Relaxed structures: R3m GeTe(11-20) on P2/c InTaO4(110)

3 cells of GeTe(11-20) on 2 of InTaO4(110), with [1-102] along [1-10]; the film is strained by +0.9% and −0.9% in the plane and +0.2% along its normal. The learned potential PET-MAD placed the film on the substrate, for up to three pairs of terminations. DFT then relaxed up to 6 Å on each side of the interface, with the rest of the substrate held and the rest of the film rigid, and the same atoms of each slab alone.

The interface (33 Ge, 20 In, 80 O, 20 Ta and 33 Te atoms), relaxed in r2SCAN+rVV10:
186
Lattice="-0.1122 7.5374 0 -10.3241 0 0 0 0 56" pbc="T T F"
O -8.974 1.103 7.319
O -3.812 1.103 7.319
O -8.515 4.595 7.377
O -3.353 4.595 7.377
Ta -8.996 2.865 8.041
Ta -3.834 2.865 8.041
In -8.726 6.629 7.958
In -3.564 6.629 7.958
O -5.554 3.23 8.461
O -0.392 3.23 8.461
O -6.874 7.229 8.589
O -1.712 7.229 8.589
O -8.117 2.599 9.667
O -2.955 2.599 9.667
O -9.749 6.267 9.765
O -4.587 6.267 9.765
Ta -6.271 7.185 10.324
Ta -1.109 7.185 10.324
In -6.273 3.436 10.388
In -1.111 3.436 10.388
O -5.437 1.384 10.571
O -0.275 1.384 10.571
O -7.209 5.309 10.597
O -2.047 5.309 10.597
O -7.823 0.034 11.37
O -2.661 0.034 11.37
O -9.64 3.963 11.437
O -4.478 3.963 11.437
In -8.837 1.865 11.649
In -3.675 1.865 11.649
Ta -8.861 5.675 11.631
Ta -3.699 5.675 11.631
O -5.333 6.632 12.169
O -0.171 6.632 12.169
O -7.071 2.865 12.334
O -1.909 2.865 12.334
O -8.115 5.548 13.361
O -2.953 5.548 13.361
O -9.806 1.784 13.519
O -4.644 1.784 13.519
In -6.34 6.556 14.035
In -1.178 6.556 14.035
Ta -6.284 2.767 14.052
Ta -1.122 2.767 14.052
O -5.534 4.492 14.244
O -0.372 4.492 14.244
O -7.225 0.878 14.277
O -2.063 0.878 14.277
O -7.925 3.117 15.114
O -2.763 3.117 15.114
O -9.728 7.04 15.146
O -4.566 7.04 15.146
Ta -8.865 1.229 15.338
Ta -3.703 1.229 15.338
In -8.921 4.977 15.355
In -3.759 4.977 15.355
O -5.344 2.212 15.871
O -0.181 2.212 15.871
O -7.147 5.985 16.029
O -1.985 5.985 16.029
O -8.115 1.113 17.071
O -2.953 1.113 17.071
O -9.918 4.886 17.229
O -4.756 4.886 17.229
In -6.34 2.121 17.745
In -1.178 2.121 17.745
Ta -6.397 5.87 17.762
Ta -1.234 5.87 17.762
O -5.534 0.058 17.953
O -0.372 0.058 17.953
O -7.337 3.981 17.986
O -2.175 3.981 17.986
O -8.037 6.22 18.823
O -2.875 6.22 18.823
O -9.728 2.606 18.856
O -4.566 2.606 18.856
Ta -8.977 4.332 19.048
Ta -3.816 4.332 19.048
In -8.921 0.543 19.065
In -3.759 0.543 19.065
O -5.456 5.315 19.58
O -0.294 5.315 19.58
O -7.147 1.551 19.738
O -1.985 1.551 19.738
O -8.232 4.239 20.776
O -3.039 4.217 20.757
O -4.76 0.443 20.947
O -9.921 0.451 20.961
In -6.447 5.233 21.446
In -1.263 5.255 21.441
Ta -6.403 1.399 21.476
Ta -1.232 1.404 21.461
O -5.67 3.133 21.621
O -0.503 3.147 21.684
O -7.474 7.067 21.702
O -2.295 7.079 21.679
O -8.041 1.794 22.528
O -2.864 1.76 22.542
O -4.698 5.671 22.587
In -3.863 3.606 22.678
In -9.018 3.652 22.723
O -9.868 5.725 22.66
Ta -3.928 7.402 22.806
Ta -9.058 7.451 22.857
O -5.484 0.789 23.342
O -0.311 0.849 23.365
O -7.265 4.639 23.429
O -2.147 4.713 23.366
O -4.857 3.344 24.479
O -3.179 7.323 24.491
O -8.28 7.42 24.519
O -9.884 3.597 24.623
Ta -1.263 4.213 24.93
Ta -6.27 4.364 24.991
In -1.415 0.803 25.152
In -6.307 0.44 25.317
O -2.185 2.74 25.432
O -5.712 6.025 25.523
O -7.39 3.251 26.062
O -1.282 5.559 26.235
Ge -8.865 3.559 27.151
Te -4.378 3.661 27.741
Ge -2.336 6.077 27.697
Te -0.718 0.918 27.816
Te -7.948 6.095 27.826
Ge -5.765 1.384 27.853
Te -7.729 2.285 29.501
Ge -2.619 2.179 29.624
Ge -6.122 4.721 29.6
Te -0.976 4.75 29.746
Te -4.554 7.432 29.678
Ge -9.505 6.912 29.833
Ge -6.018 0.781 31.846
Ge -2.644 5.694 31.812
Te -0.947 1.064 31.877
Te -4.376 3.533 31.878
Te -7.835 6.046 31.94
Ge -9.594 3.231 31.995
Ge -2.605 1.965 33.92
Te -7.823 2.29 33.926
Ge -6.084 4.478 33.92
Te -0.978 4.802 33.926
Ge -9.563 6.99 33.92
Te -4.457 7.315 33.926
Ge -6.028 0.709 36.012
Te -0.922 1.034 36.019
Ge -9.507 3.221 36.012
Te -4.401 3.546 36.019
Ge -2.661 5.734 36.012
Te -7.879 6.059 36.019
Ge -2.605 1.965 38.104
Te -7.823 2.29 38.111
Ge -6.084 4.478 38.104
Te -0.978 4.802 38.111
Ge -9.563 6.99 38.104
Te -4.457 7.315 38.111
Ge -6.028 0.709 40.196
Te -0.922 1.034 40.203
Ge -9.507 3.221 40.196
Te -4.401 3.546 40.203
Ge -2.661 5.734 40.196
Te -7.879 6.059 40.203
Ge -2.605 1.965 42.288
Te -7.823 2.29 42.295
Ge -6.084 4.478 42.288
Te -0.978 4.802 42.295
Ge -9.563 6.99 42.288
Te -4.457 7.315 42.295
Ge -6.117 0.676 44.273
Te -0.93 1.042 44.341
Ge -9.596 3.188 44.273
Te -4.409 3.554 44.341
Ge -2.751 5.701 44.273
Te -7.888 6.067 44.341
Te -7.86 2.327 46.575
Te -1.015 4.839 46.575
Te -4.494 7.352 46.575
Ge -2.705 2.127 46.764
Ge -6.184 4.64 46.764
Ge -9.663 7.152 46.764
Ge -6.25 0.808 48.388
Ge -9.729 3.32 48.388
Ge -2.884 5.832 48.388
Te -0.934 1.088 48.642
Te -4.413 3.6 48.642
Te -7.891 6.113 48.642

The strained slab of R3m GeTe(11-20) alone (33 Ge and 33 Te atoms), relaxed in r2SCAN+rVV10:
66
Lattice="-0.1122 7.5374 0 -10.3241 0 0 0 0 34.56" pbc="T T F"
Te -0.904 1.174 6.821
Te -4.383 3.686 6.823
Te -7.862 6.198 6.821
Ge -6.245 0.864 7.042
Ge -9.723 3.377 7.04
Ge -2.878 5.889 7.041
Ge -2.682 2.221 8.685
Ge -6.162 4.735 8.685
Ge -9.641 7.247 8.685
Te -7.833 2.413 8.861
Te -0.986 4.925 8.861
Te -4.465 7.437 8.861
Te -0.888 1.132 11.027
Te -4.367 3.644 11.027
Te -7.846 6.157 11.027
Ge -6.085 0.756 11.13
Ge -9.563 3.269 11.131
Ge -2.718 5.781 11.13
Ge -2.559 2.051 13.094
Te -7.777 2.376 13.101
Ge -6.037 4.564 13.094
Te -0.931 4.888 13.101
Ge -9.516 7.076 13.094
Te -4.41 7.401 13.101
Ge -5.981 0.795 15.186
Te -0.875 1.119 15.193
Ge -9.46 3.307 15.186
Te -4.354 3.632 15.193
Ge -2.615 5.82 15.186
Te -7.833 6.144 15.193
Ge -2.559 2.051 17.278
Te -7.777 2.376 17.285
Ge -6.037 4.564 17.278
Te -0.931 4.888 17.285
Ge -9.516 7.076 17.278
Te -4.41 7.401 17.285
Ge -5.981 0.795 19.37
Te -0.875 1.119 19.377
Ge -9.46 3.307 19.37
Te -4.354 3.632 19.377
Ge -2.615 5.82 19.37
Te -7.833 6.144 19.377
Ge -2.559 2.051 21.463
Te -7.777 2.376 21.469
Ge -6.037 4.564 21.463
Te -0.931 4.888 21.469
Ge -9.516 7.076 21.463
Te -4.41 7.401 21.469
Ge -6.071 0.762 23.448
Ge -9.549 3.274 23.448
Ge -2.704 5.787 23.448
Te -0.884 1.128 23.516
Te -4.363 3.64 23.516
Te -7.841 6.153 23.516
Te -7.814 2.413 25.75
Te -0.968 4.925 25.75
Te -4.447 7.438 25.75
Ge -2.659 2.213 25.938
Ge -6.138 4.726 25.938
Ge -9.616 7.238 25.938
Ge -6.204 0.893 27.562
Ge -9.683 3.406 27.562
Ge -2.837 5.918 27.562
Te -0.887 1.174 27.816
Te -4.366 3.686 27.816
Te -7.845 6.199 27.816
